Relaxed structures from a DFT study of Co substituting for Ru at the Σ3 (112)[1-10] symmetric tilt grain boundary in CsCl-type RuAl

They can include metastable forms and reference structures, such as a clean host or a free molecule. Learned potentials proposed many of the starting structures, and made any amorphous part.

A slab (Al88CoRu87, net moment 9.4 μB), relaxed in r2SCAN with the first 24 atoms held:
176
Lattice="8.4373 5.1668 0 -8.4373 5.1668 0 0 0 38.54" pbc="T T F"
Al -1.054 2.571 17.3
Al 3.165 2.571 17.3
Al -1.054 7.738 17.3
Al 3.165 7.738 17.3
Ru -5.272 5.135 17.399
Ru -1.054 5.135 17.399
Ru 3.165 5.136 17.399
Ru 7.383 5.135 17.399
Al 1.055 0.956 18.665
Ru -3.163 3.521 18.657
Ru 1.055 3.522 18.657
Ru 5.274 3.521 18.657
Al -3.163 6.123 18.665
Al 1.055 6.123 18.665
Al 5.274 6.123 18.665
Ru 1.055 8.688 18.657
Ru -5.272 5.139 19.915
Ru -1.054 5.139 19.915
Ru 3.165 5.139 19.915
Ru 7.383 5.139 19.915
Al -1.054 2.576 20.02
Al 3.165 2.576 20.02
Al -1.054 7.743 20.02
Al 3.165 7.743 20.02
Al -3.165 2.477 6.499
Al 1.054 2.477 6.499
Ru -7.38 5.082 6.528
Ru -3.161 5.082 6.528
Ru 1.057 5.082 6.528
Ru 5.276 5.082 6.529
Al -3.165 7.644 6.499
Al 1.054 7.643 6.499
Ru -5.274 3.548 7.521
Ru -1.055 3.548 7.521
Ru 3.163 3.548 7.521
Ru -1.055 8.715 7.521
Al -1.052 0.948 7.648
Al -5.27 6.115 7.648
Al -1.053 6.115 7.648
Al 3.166 6.115 7.648
Ru 1.057 1.722 8.864
Al -3.163 4.294 8.9
Al 1.056 4.295 8.9
Al 5.274 4.294 8.901
Ru -3.162 6.889 8.864
Ru 1.056 6.889 8.864
Ru 5.275 6.888 8.864
Al 1.056 9.461 8.901
Al -1.053 2.615 10.022
Al 3.166 2.615 10.022
Al -1.053 7.782 10.022
Al 3.166 7.782 10.022
Ru -5.272 5.185 10.065
Ru -1.054 5.185 10.065
Ru 3.165 5.185 10.065
Ru 7.384 5.185 10.065
Al 1.056 0.852 11.297
Ru -3.163 3.432 11.286
Ru 1.055 3.433 11.286
Ru 5.274 3.433 11.286
Al -3.163 6.019 11.297
Al 1.056 6.019 11.297
Al 5.275 6.019 11.297
Ru 1.055 8.599 11.286
Ru -1.053 1.729 12.478
Al -5.273 4.315 12.492
Al -1.054 4.315 12.492
Al 3.164 4.315 12.492
Ru -5.272 6.896 12.478
Ru -1.053 6.896 12.478
Ru 3.165 6.896 12.478
Al -1.054 9.482 12.492
Al -3.163 2.566 13.734
Al 1.056 2.566 13.734
Ru -7.383 5.157 13.729
Ru -3.164 5.157 13.729
Ru 1.055 5.157 13.728
Ru 5.273 5.157 13.729
Al -3.163 7.733 13.734
Al 1.056 7.733 13.734
Al -1.056 0.875 14.908
Ru -5.273 3.45 14.921
Ru 3.164 3.45 14.921
Ru -1.054 3.45 14.921
Al -5.275 6.041 14.909
Al -1.056 6.041 14.908
Al 3.163 6.041 14.908
Ru -1.054 8.617 14.921
Al -3.164 4.267 16.141
Al 1.055 4.267 16.141
Al 5.273 4.267 16.141
Al 1.054 9.434 16.141
Ru 1.054 1.681 16.205
Ru -3.165 6.847 16.205
Ru 1.054 6.847 16.205
Ru 5.272 6.847 16.205
Ru 1.054 1.69 21.118
Ru -3.165 6.856 21.119
Ru 1.054 6.856 21.119
Ru 5.273 6.856 21.119
Al -3.164 4.276 21.177
Al 1.054 4.277 21.177
Al 5.272 4.276 21.176
Al 1.055 9.443 21.176
Al -1.056 0.878 22.401
Ru -5.273 3.457 22.395
Ru -1.055 3.457 22.398
Ru 3.163 3.457 22.395
Al -5.274 6.043 22.399
Al -1.056 6.043 22.401
Al 3.162 6.043 22.399
Ru -1.055 8.624 22.395
Al -3.163 2.583 23.592
Al 1.054 2.583 23.593
Ru -7.383 5.172 23.592
Ru -3.164 5.172 23.596
Ru 1.054 5.172 23.595
Ru 5.273 5.172 23.592
Al -3.164 7.751 23.592
Al 1.055 7.751 23.592
Ru -1.054 1.736 24.824
Al -5.275 4.316 24.822
Al -1.054 4.319 24.831
Al 3.166 4.316 24.822
Ru -5.273 6.9 24.823
Ru -1.054 6.903 24.824
Ru 3.165 6.899 24.823
Al -1.054 9.486 24.823
Al 1.054 0.859 26.03
Ru -3.165 3.444 26.049
Ru 1.058 3.443 26.05
Ru 5.277 3.444 26.047
Al -3.161 6.028 26.033
Al 1.054 6.028 26.032
Al 5.276 6.027 26.03
Ru 1.053 8.61 26.048
Al -1.053 2.591 27.249
Al 3.169 2.587 27.249
Ru -5.273 5.166 27.249
Ru 3.166 5.165 27.249
Al 3.162 7.754 27.249
Ru -1.053 5.173 27.266
Ru 7.384 5.158 27.261
Al -1.053 7.762 27.259
Ru 1.052 1.739 28.463
Al -3.166 4.337 28.509
Al 1.061 4.337 28.51
Al 5.292 4.332 28.504
Ru -3.144 6.918 28.468
Ru 1.037 6.918 28.467
Ru 5.278 6.905 28.464
Al 1.04 9.498 28.503
Al -1.053 0.846 29.63
Al -5.273 6.026 29.623
Al 3.165 6.026 29.622
Co -1.053 8.634 29.642
Ru -5.289 3.45 29.669
Ru -1.053 3.455 29.677
Ru 3.182 3.45 29.67
Al -1.053 6.059 29.656
Al -3.178 2.672 30.88
Al 1.071 2.67 30.881
Al -3.113 7.846 30.855
Al 1.008 7.846 30.854
Ru -7.393 5.256 30.973
Ru -3.177 5.277 30.996
Ru 1.067 5.277 30.997
Ru 5.283 5.258 30.976
Al -1.054 9.4 31.949
Ru -1.055 1.68 31.987
Al -5.294 4.208 32.026
Al 3.183 4.207 32.028
Al -1.056 4.256 32.024
Ru -5.244 6.812 31.989
Ru 3.139 6.811 31.988
Ru -1.052 6.874 32

A slab (Al88CoRu87, net moment 8.9 μB), relaxed in r2SCAN with the first 24 atoms held:
176
Lattice="8.4373 5.1668 0 -8.4373 5.1668 0 0 0 38.54" pbc="T T F"
Al -1.054 2.571 17.3
Al 3.165 2.571 17.3
Al -1.054 7.738 17.3
Al 3.165 7.738 17.3
Ru -5.272 5.135 17.399
Ru -1.054 5.135 17.399
Ru 3.165 5.136 17.399
Ru 7.383 5.135 17.399
Al 1.055 0.956 18.665
Ru -3.163 3.521 18.657
Ru 1.055 3.522 18.657
Ru 5.274 3.521 18.657
Al -3.163 6.123 18.665
Al 1.055 6.123 18.665
Al 5.274 6.123 18.665
Ru 1.055 8.688 18.657
Ru -5.272 5.139 19.915
Ru -1.054 5.139 19.915
Ru 3.165 5.139 19.915
Ru 7.383 5.139 19.915
Al -1.054 2.576 20.02
Al 3.165 2.576 20.02
Al -1.054 7.743 20.02
Al 3.165 7.743 20.02
Ru -3.162 5.275 6.449
Al 1.01 2.39 6.474
Al 1.097 7.556 6.474
Al -3.164 2.795 6.586
Ru -7.403 5.016 6.579
Ru 1.08 5.016 6.578
Al -3.164 7.82 6.594
Ru -5.323 3.515 7.537
Ru -1.007 3.514 7.538
Ru 3.086 3.495 7.543
Ru -0.978 8.663 7.544
Al -1.079 0.932 7.663
Al -5.226 6.078 7.659
Al -1.097 6.077 7.659
Al 3.19 6.099 7.664
Al 5.274 4.335 8.792
Al -3.163 4.365 8.84
Ru 5.273 6.921 8.823
Ru 1.06 1.679 8.863
Ru 1.052 6.846 8.863
Ru -3.163 6.941 8.903
Al 1.043 4.267 8.955
Al 1.066 9.434 8.956
Al -1.04 2.603 10.024
Al 3.151 2.61 10.035
Ru 3.187 5.178 10.041
Ru 7.36 5.179 10.042
Al -1.039 7.777 10.035
Al 3.152 7.769 10.025
Ru -5.267 5.179 10.079
Ru -1.061 5.18 10.079
Al 1.041 0.84 11.295
Ru -3.164 3.446 11.268
Ru 1.052 3.419 11.307
Ru 5.274 3.452 11.258
Al -3.163 6.03 11.307
Al 1.069 6.007 11.295
Al 5.273 6.028 11.286
Ru 1.057 8.586 11.307
Ru -1.06 1.731 12.48
Al -5.269 4.311 12.501
Al -1.06 4.312 12.501
Al 3.17 4.318 12.483
Ru -5.279 6.895 12.481
Ru -1.048 6.896 12.482
Ru 3.169 6.898 12.481
Al -1.06 9.485 12.484
Al -3.164 2.574 13.726
Al 1.051 2.561 13.744
Ru -7.386 5.153 13.729
Ru -3.165 5.16 13.728
Ru 1.056 5.153 13.729
Ru 5.273 5.159 13.726
Al -3.164 7.738 13.719
Al 1.059 7.728 13.744
Al -1.056 0.873 14.909
Ru -5.274 3.448 14.926
Ru -1.054 3.448 14.926
Ru 3.166 3.448 14.917
Al -5.276 6.039 14.909
Al -1.056 6.039 14.909
Al 3.162 6.039 14.909
Ru -1.056 8.616 14.917
Al -3.165 4.266 16.14
Al 1.057 4.266 16.141
Al 5.273 4.264 16.14
Al 1.052 9.433 16.141
Ru 1.054 1.679 16.207
Ru -3.165 6.844 16.199
Ru 1.053 6.846 16.207
Ru 5.272 6.846 16.204
Ru 1.054 1.69 21.119
Ru -3.164 6.855 21.118
Ru 1.054 6.856 21.12
Ru 5.272 6.856 21.119
Al -3.164 4.276 21.176
Al 1.055 4.277 21.177
Al 5.273 4.277 21.177
Al 1.054 9.444 21.177
Al -1.056 0.877 22.401
Ru -5.274 3.458 22.395
Ru -1.054 3.458 22.395
Ru 3.163 3.458 22.395
Al -5.275 6.045 22.401
Al -1.056 6.045 22.402
Al 3.163 6.044 22.4
Ru -1.053 8.625 22.395
Al -3.163 2.583 23.591
Al 1.054 2.585 23.594
Ru -7.383 5.173 23.595
Ru -3.164 5.171 23.593
Ru 1.054 5.173 23.596
Ru 5.273 5.172 23.595
Al -3.164 7.748 23.585
Al 1.056 7.752 23.594
Ru -1.055 1.736 24.826
Al -5.274 4.319 24.823
Al -1.054 4.319 24.822
Al 3.162 4.32 24.824
Ru -5.273 6.904 24.825
Ru -1.053 6.903 24.825
Ru 3.166 6.903 24.825
Al -1.052 9.487 24.824
Al 1.056 0.865 26.034
Ru -3.163 3.442 26.047
Ru 5.275 3.439 26.035
Al -3.163 6.024 26.026
Al 1.057 6.032 26.034
Al 5.275 6.026 26.035
Ru 1.055 3.446 26.052
Ru 1.056 8.613 26.052
Al -1.054 2.589 27.255
Al 3.164 2.593 27.257
Ru -5.273 5.17 27.252
Ru -1.052 5.169 27.25
Ru 3.158 5.169 27.254
Ru 7.392 5.169 27.254
Al -1.051 7.76 27.257
Al 3.167 7.756 27.255
Ru 1.055 1.746 28.473
Al -3.161 4.336 28.506
Al 1.054 4.342 28.521
Al 5.276 4.315 28.456
Ru -3.163 6.9 28.454
Ru 1.057 6.913 28.473
Ru 5.274 6.902 28.472
Al 1.06 9.509 28.521
Al -1.045 0.868 29.646
Al -5.271 6.031 29.634
Al -1.054 6.031 29.631
Al 3.156 6.035 29.647
Ru -5.261 3.462 29.68
Ru -1.063 3.462 29.68
Ru 3.168 3.463 29.689
Ru -1.056 8.629 29.69
Al -3.162 2.669 30.891
Al 1.057 2.691 30.888
Ru 5.273 5.207 30.933
Al -3.163 7.818 30.864
Al 1.058 7.859 30.888
Ru -7.37 5.285 31.039
Ru -3.163 5.289 31.015
Ru 1.04 5.286 31.039
Ru -1.072 1.645 32.042
Ru -5.278 6.808 32.004
Ru -1.047 6.806 32.002
Ru 3.187 6.813 32.043
Al -5.262 4.2 32.052
Al -1.066 4.197 32.053
Al 3.172 4.231 32.074
Al -1.064 9.396 32.075
Co 5.276 6.217 33.125
